Relaxed surfaces of CaLaGaO4 (Pnma)

Miller indices refer to the conventional cell with roughly a = 11.8 Å, b = 6.8 Å, c = 5.4 Å. A slab's termination, or an adsorbate's site, needn't be the most stable one. Unless it was free, the lattice is the bulk crystal's, which may come from another functional.

A (121) slab (16 Ca, 16 Ga, 16 La and 64 O atoms), relaxed in r2SCAN:
112
Lattice="12.701 0 0 4.4955 12.153 0 0 0 26.7952" pbc="T T F"
O 4.483 4.487 7.885
O 8.421 0.524 8.312
O 4.788 1.497 8.546
O 11.171 2.418 8.555
O 13.565 8.864 8.67
La 8.657 11.464 8.749
La 6.09 5.605 8.825
O 7.484 9.372 8.817
O 10.396 10.18 8.928
Ga 9.844 1.319 9.133
Ga 4.176 3.149 9.08
Ga 12.979 7.264 9.191
Ca 9.383 8.159 9.227
Ca 15.734 8.3 9.167
O 4.411 10.162 9.223
Ca 6.917 1.917 9.269
Ca 13.228 2.27 9.285
O 14.44 6.284 9.458
O 8.366 6 9.643
O 11.304 6.837 9.597
La 12.562 10.754 9.645
O 5.141 7.447 9.677
Ga 5.903 9.199 9.677
La 10.384 4.437 9.857
O 2.616 2.949 10.035
O 8.9 2.712 10.138
O 5.69 3.746 10.22
O 10.119 0.024 10.499
O 12.44 3.787 10.82
O 7.01 0.466 11.003
O 8.465 11.782 11.025
O 0.474 1.028 11.152
La 16.549 11.076 11.319
La 1.858 4.943 11.377
O 15.599 8.713 11.45
Ga 8.381 6.419 11.493
O 9.073 8.152 11.484
O 5.948 9.521 11.542
O 12.574 9.433 11.834
Ga 5.492 0.259 11.946
Ca 2.652 1.386 11.918
Ca 8.966 1.388 12.013
Ca 4.845 7.506 12.032
Ca 11.206 7.466 12.032
O 9.89 5.452 12.054
Ga 12.52 2.469 12.174
O 6.839 6.214 12.433
O 13.366 6.71 12.445
Ga 14.065 8.45 12.38
La 5.879 3.878 12.626
O 3.867 5.37 12.575
La 7.98 9.938 12.644
O 4.796 1.793 12.751
O 1.367 3.04 13.034
O 10.965 2.226 13.064
O 7.946 3.015 13.44
O 10.036 11.196 13.355
O 7.017 11.986 13.731
O 16.615 11.171 13.761
O 8.69 0.265 14.044
La 10.002 4.274 14.151
O 14.115 8.841 14.22
La 12.103 10.333 14.169
Ga 3.917 5.761 14.415
O 4.616 7.501 14.35
O 11.143 7.998 14.362
Ga 5.462 11.743 14.621
O 8.092 8.76 14.742
Ca 4.521 0.67 14.782
Ga 7.995 1.8 14.849
Ca 6.776 6.745 14.763
Ca 13.137 6.706 14.763
Ca 10.834 0.673 14.877
O 5.408 4.778 14.961
O 12.034 4.691 15.253
O 2.383 5.498 15.346
O 8.909 6.059 15.311
Ga 9.601 7.792 15.302
La 16.124 9.269 15.419
La 1.433 3.136 15.476
O 13.012 1.031 15.643
O 6.477 1.592 15.792
O 9.517 2.43 15.77
O 5.542 10.425 15.975
O 3.367 2.035 16.296
O 12.292 10.466 16.576
O 9.082 11.5 16.657
O 15.366 11.263 16.76
La 7.598 9.775 16.938
La 5.42 3.458 17.15
Ga 12.079 5.012 17.118
O 12.841 6.765 17.119
O 6.678 7.374 17.198
O 9.616 8.211 17.152
O 3.542 7.927 17.337
Ca 6.569 0.142 17.526
Ca 4.754 11.941 17.51
O 13.571 4.05 17.572
Ca 2.248 5.912 17.628
Ca 8.599 6.052 17.569
Ga 5.003 6.948 17.604
Ga 3.643 0.739 17.662
Ga 13.806 11.063 17.715
O 7.586 4.031 17.867
La 9.325 2.748 18.047
O 10.498 4.84 17.978
La 11.892 8.607 17.97
O 4.417 5.347 18.125
O 8.699 0.561 18.25
O 6.811 11.794 18.24
O 5.065 1.534 18.483
O 13.499 9.724 18.91

A (121) slab (16 Ca, 16 Ga, 16 La and 64 O atoms), relaxed in r2SCAN with the first 47 atoms held:
112
Lattice="12.701 0 0 4.4955 12.153 0 0 0 26.5031" pbc="T T F"
O 12.791 6.829 11.149
O 6.641 7.297 11.131
O 9.665 8.164 11.107
Ga 12.082 5.1 11.195
Ca 0 0 11.638
Ca 6.35 0 11.638
Ca 2.248 6.076 11.638
Ca 8.598 6.076 11.638
O 3.612 8.054 11.556
Ga 13.713 11.082 11.58
Ga 3.483 1.071 11.696
O 13.585 4.099 11.72
O 10.556 4.856 12.145
O 4.405 5.324 12.127
Ga 5.115 7.053 12.081
La 9.583 2.533 12.22
O 7.531 3.989 12.169
La 11.717 8.592 12.291
O 8.508 0.442 12.419
O 4.986 1.717 12.624
O 1.957 0.849 12.651
O 13.768 9.86 13.008
O 11.634 1.607 13.073
O 10.744 10.618 13.43
O 7.715 9.75 13.457
O 4.193 11.025 13.662
La 13.685 2.875 13.79
O 14.846 6.611 13.936
O 5.17 7.478 13.912
La 15.819 8.934 13.861
Ga 7.586 4.414 14
O 8.296 6.143 13.954
Ca 4.103 5.39 14.443
Ca 10.453 5.39 14.443
O 11.817 7.368 14.361
Ga 9.218 10.396 14.385
Ca 6.35 11.467 14.443
Ca 12.701 11.467 14.443
Ga 11.689 0.385 14.501
O 9.089 3.412 14.525
O 6.06 4.17 14.95
O 12.611 4.638 14.932
Ga 13.32 6.367 14.886
La 5.087 1.847 15.025
O 3.036 3.303 14.974
La 7.221 7.906 15.096
O 8.508 11.909 15.224
O 8.533 0.157 7.93
O 16.677 11.206 7.917
O 2.171 0.996 8.154
La 10.017 4.404 8.44
O 4.548 7.45 8.356
O 11.212 7.95 8.396
La 12.385 10.037 8.396
O 14.116 8.797 8.59
Ca 10.721 0.482 8.728
Ga 4.016 5.808 8.803
O 8.1 8.781 8.834
Ga 5.381 12.021 8.753
Ca 4.208 0.804 8.87
Ga 7.883 1.487 8.91
Ca 13.153 6.799 8.898
Ca 6.717 6.974 8.869
O 5.497 4.845 9.031
O 2.322 5.403 9.191
O 8.899 6.043 9.218
O 12.011 4.693 9.303
Ga 9.613 7.887 9.267
La 3.606 9.341 9.405
O 9.305 2.501 9.482
La 1.397 3.019 9.541
O 12.586 1.317 9.688
O 6.298 1.5 9.663
O 5.638 10.761 10.141
O 3.45 2.382 10.333
O 15.157 11.299 10.515
O 12.183 10.508 10.589
O 8.687 11.773 10.74
La 5.505 3.58 11.107
La 7.597 9.662 11.121
O 0.533 1.056 15.287
O 10.141 0.17 15.361
O 9.317 8.996 15.572
O 7.035 0.697 15.84
O 15.902 9.01 16.175
O 6.306 9.856 16.229
O 12.71 10.141 16.256
O 3.874 5.419 16.746
O 13.355 6.833 16.71
La 11.273 8.434 16.655
La 9.211 2.069 16.837
O 10.419 5.979 16.806
Ga 3.137 3.612 16.858
O 7.332 6.554 16.988
Ca 14.698 10.887 17.15
O 4.721 2.763 17.154
Ca 12.345 4.603 17.22
Ga 11.743 11.582 17.244
Ca 5.998 4.583 17.275
Ga 8.768 5.558 17.298
Ga 4.784 9.67 17.254
Ca 8.235 10.937 17.317
O 11.326 2.618 17.43
La 0.596 1.221 17.748
O 1.551 3.587 17.678
La 2.872 7.168 17.69
O 8.164 3.96 17.774
O 10.427 10.48 17.804
O 16.781 11.27 17.761
O 2.553 0.46 17.977
O 8.702 0.163 18.071
O 4.557 8.296 18.428

A (100) slab (4 Ca, 4 Ga, 4 La and 16 O atoms), relaxed in r2SCAN:
28
Lattice="5.3431 0 0 0 6.8644 0 0 0 26.7393" pbc="T T F"
La 5.25 1.716 8.158
O 4.212 3.567 8.617
O 4.212 6.73 8.617
Ga 4.924 5.148 9.372
O 1.35 5.148 9.639
O 1.229 1.716 9.873
Ca 2.647 3.478 10.453
Ca 2.647 6.818 10.453
O 4.065 5.148 11.054
O 3.91 1.716 11.477
Ga 0.365 1.716 11.586
O 1.25 0.291 12.381
O 1.25 3.141 12.381
La 0.094 5.148 12.954
La 2.766 1.716 13.785
O 3.922 3.724 14.358
O 3.922 6.573 14.358
Ga 3.037 5.148 15.153
O 1.238 5.148 15.263
O 1.394 1.716 15.686
Ca 5.319 0.046 16.286
Ca 5.319 3.386 16.286
O 3.9 5.148 16.866
O 4.022 1.716 17.101
Ga 2.253 1.716 17.367
O 1.54 0.135 18.122
O 1.54 3.298 18.122
La 2.578 5.148 18.581

A (010) slab (16 Ca, 16 Ga, 16 La and 64 O atoms), relaxed in r2SCAN with the first 44 atoms held:
112
Lattice="10.6862 0 0 0 11.8049 0 0 0 29.3688" pbc="T T F"
O 1.224 1.065 12.968
Ga 3.038 1.054 12.968
O 6.567 1.065 12.968
Ga 8.381 1.054 12.968
La 0.068 3.304 12.968
La 5.411 3.304 12.968
O 4.133 5.288 12.968
O 9.476 5.288 12.968
O 1.447 6.968 12.968
Ga 4.977 6.956 12.968
O 6.791 6.968 12.968
Ga 10.32 6.956 12.968
La 2.604 9.206 12.968
La 7.947 9.206 12.968
O 3.881 11.19 12.968
O 9.224 11.19 12.968
O 3.898 1.902 14.41
O 9.241 1.902 14.41
O 4.116 7.804 14.41
O 9.459 7.804 14.41
Ca 0 0 14.684
Ca 5.343 0 14.684
Ca 2.672 5.902 14.684
Ca 8.015 5.902 14.684
O 1.227 4.001 14.959
O 6.57 4.001 14.959
O 1.445 9.903 14.959
O 6.788 9.903 14.959
O 1.462 0.615 16.401
O 6.805 0.615 16.401
La 2.739 2.598 16.401
La 8.082 2.598 16.401
Ga 0.366 4.848 16.401
O 3.896 4.837 16.401
Ga 5.709 4.848 16.401
O 9.239 4.837 16.401
O 1.21 6.517 16.401
O 6.553 6.517 16.401
La 5.276 8.501 16.401
La 10.619 8.501 16.401
O 4.119 10.74 16.401
O 9.462 10.74 16.401
Ga 2.305 10.751 16.401
Ga 7.648 10.751 16.401
Ca 2.297 5.776 7.896
Ca 0.375 11.679 7.896
O 1.358 3.847 8.155
O 1.314 9.75 8.155
O 5.394 3.123 8.821
O 7.964 9.026 8.821
O 6.923 0.425 9.445
O 1.815 0.519 9.386
O 3.694 5.225 9.43
O 6.435 6.328 9.445
O 0.857 6.421 9.386
O 9.663 11.128 9.43
La 3.017 2.673 9.515
La 10.341 8.575 9.515
O 9.218 4.367 9.647
Ga 0.309 4.578 9.552
Ga 5.494 4.792 9.58
O 4.139 10.269 9.647
Ga 2.362 10.481 9.552
Ga 7.863 10.694 9.58
La 7.694 2.548 9.728
La 5.664 8.45 9.728
O 1.359 3.944 10.992
O 1.313 9.847 10.992
O 6.531 4.093 11.092
Ca 8.06 5.835 11.111
O 6.827 9.996 11.092
Ca 5.297 11.738 11.111
Ca 0.081 0.077 11.254
Ca 2.591 5.979 11.254
O 3.899 1.891 11.521
O 9.196 1.905 11.522
O 4.162 7.808 11.522
O 9.459 7.793 11.521
O 6.595 3.992 17.831
O 6.763 9.895 17.831
O 1.181 3.998 17.852
O 1.49 9.9 17.852
Ca 5.293 0.031 18.068
Ca 8.065 5.934 18.068
O 9.206 1.777 18.325
Ca 2.695 5.837 18.286
O 4.152 7.68 18.325
Ca 10.663 11.739 18.286
O 4.008 2.061 18.372
O 9.349 7.964 18.372
La 10.49 3.242 19.642
La 2.868 9.145 19.642
O 1.212 1.4 19.697
O 1.46 7.302 19.697
Ga 2.999 1.318 19.803
La 5.522 3.321 19.843
O 9.708 5.45 19.792
Ga 10.359 7.221 19.803
La 7.836 9.224 19.843
O 3.649 11.352 19.792
O 6.395 0.824 19.889
Ga 8.201 1.152 19.869
O 6.963 6.726 19.889
Ga 5.157 7.054 19.869
O 4.396 5.377 19.971
O 8.962 11.279 19.971
O 8.272 2.845 20.693
O 5.086 8.747 20.693
O 4.053 1.953 21.204
O 9.305 7.856 21.204
Ca 5.054 0.017 21.376
Ca 8.304 5.919 21.376

A (110) slab (8 Ca, 8 Ga, 8 La and 32 O atoms), relaxed in r2SCAN:
56
Lattice="5.3431 0 0 0 13.6556 0 0 0 26.9284" pbc="T T F"
O 3.618 4.982 8.091
O 4.03 12.219 8.153
O 3.967 8.628 8.371
O 4.989 2.479 8.516
Ga 5.161 4.275 8.501
La 2.814 10.659 8.808
Ca 2.661 6.855 8.909
Ca 5.292 0.051 9.043
La 2.635 3.008 9.305
O 1.136 4.957 9.509
Ga 4.905 8.547 9.942
O 1.356 8.403 10.028
O 1.582 1.294 10.264
O 1.468 12.12 10.263
O 4.024 7.07 10.792
O 4.087 10.002 10.868
Ga 2.363 13.506 11.117
O 4.175 13.608 11.071
O 3.839 3.563 11.203
La 0.045 5.514 11.806
Ca 0.023 1.71 11.989
Ca 2.619 8.523 11.958
La 5.299 11.619 12.127
O 1.461 13.584 12.757
Ga 3.011 3.524 12.899
O 1.198 3.562 12.861
O 1.203 7.006 13.242
O 1.2 9.901 13.21
O 3.872 2.103 13.719
O 3.875 4.997 13.687
Ga 0.339 8.48 14.029
O 3.869 8.441 14.068
O 4.132 12.075 14.172
La 2.628 0.385 14.801
Ca 2.695 10.294 14.939
Ca 5.291 3.481 14.971
La 2.716 6.49 15.122
O 1.168 8.44 15.725
Ga 5.035 12.154 15.811
O 1.503 12.051 15.857
O 1.416 2.002 16.061
O 1.353 4.933 16.136
O 4.254 10.71 16.664
O 4.14 13.54 16.666
O 4.028 3.601 16.9
Ga 2.234 3.456 16.986
O 3.808 7.047 17.42
La 5.307 8.995 17.623
Ca 2.621 11.953 17.885
Ca 5.333 5.149 18.019
La 0.142 1.345 18.12
Ga 2.49 7.729 18.427
O 2.318 9.524 18.412
O 1.295 3.375 18.558
O 0.947 7.022 18.838
O 1.359 13.441 18.776
